Relaxed point defects in Mg8Sn3Se14 (P2/c)

Each is one defect in a periodic cell, named by the atoms that it adds and removes. Nearby atoms may have rearranged, and its site needn't be the most stable one. Unless it was free, the lattice is the bulk crystal's, which may come from another functional.

One interstitial Ag atom (AgMg16Se28Sn6), relaxed in r2SCAN+rVV10 with the lattice free:
51
Lattice="-2.1682 0 6.3038 4.5316 0 6.292 0 27.1094 0" pbc="T T T"
Mg -0.535 0.963 1.566
Mg -0.535 4.859 1.566
Sn -0.535 8.699 1.566
Sn -0.535 12.515 1.566
Sn -0.535 16.312 1.566
Mg -0.535 20.328 1.566
Mg -0.535 24.224 1.566
Se 0.595 2.874 3.128
Se 0.615 6.718 3.091
Se 0.608 14.452 3.144
Se 0.556 18.42 3.131
Se 0.608 22.282 3.119
Se 0.6 26.133 3.138
Se 0.58 10.608 3.162
Mg 1.731 0.97 4.712
Mg -1.619 2.881 4.718
Mg 1.731 4.787 4.712
Mg -1.619 6.755 4.718
Sn -1.619 10.631 4.718
Sn -1.619 14.384 4.718
Sn -1.619 18.28 4.718
Mg 1.731 20.397 4.712
Mg -1.619 22.303 4.718
Mg 1.731 24.218 4.712
Mg -1.619 26.157 4.718
Se -0.484 0.949 6.289
Se 2.868 2.874 6.296
Se -0.463 4.793 6.257
Se 2.848 6.718 6.333
Se -0.559 8.648 6.314
Se 2.882 10.608 6.262
Se -0.479 12.523 6.301
Se 2.854 14.452 6.28
Se -0.475 16.387 6.318
Se 2.906 18.42 6.293
Se -0.475 20.38 6.253
Se 2.854 22.282 6.305
Se -0.488 24.214 6.284
Se 2.862 26.133 6.286
Mg 0.647 2.89 7.864
Mg 0.647 6.671 7.864
Ag 0.647 18.385 7.864
Mg 0.647 22.336 7.864
Mg 0.647 26.153 7.864
Se 1.778 0.949 9.438
Se 1.853 8.648 9.414
Se 1.773 12.523 9.426
Se 1.769 16.387 9.41
Se 1.782 24.214 9.444
Se 1.757 4.793 9.471
Se 1.769 20.38 9.475
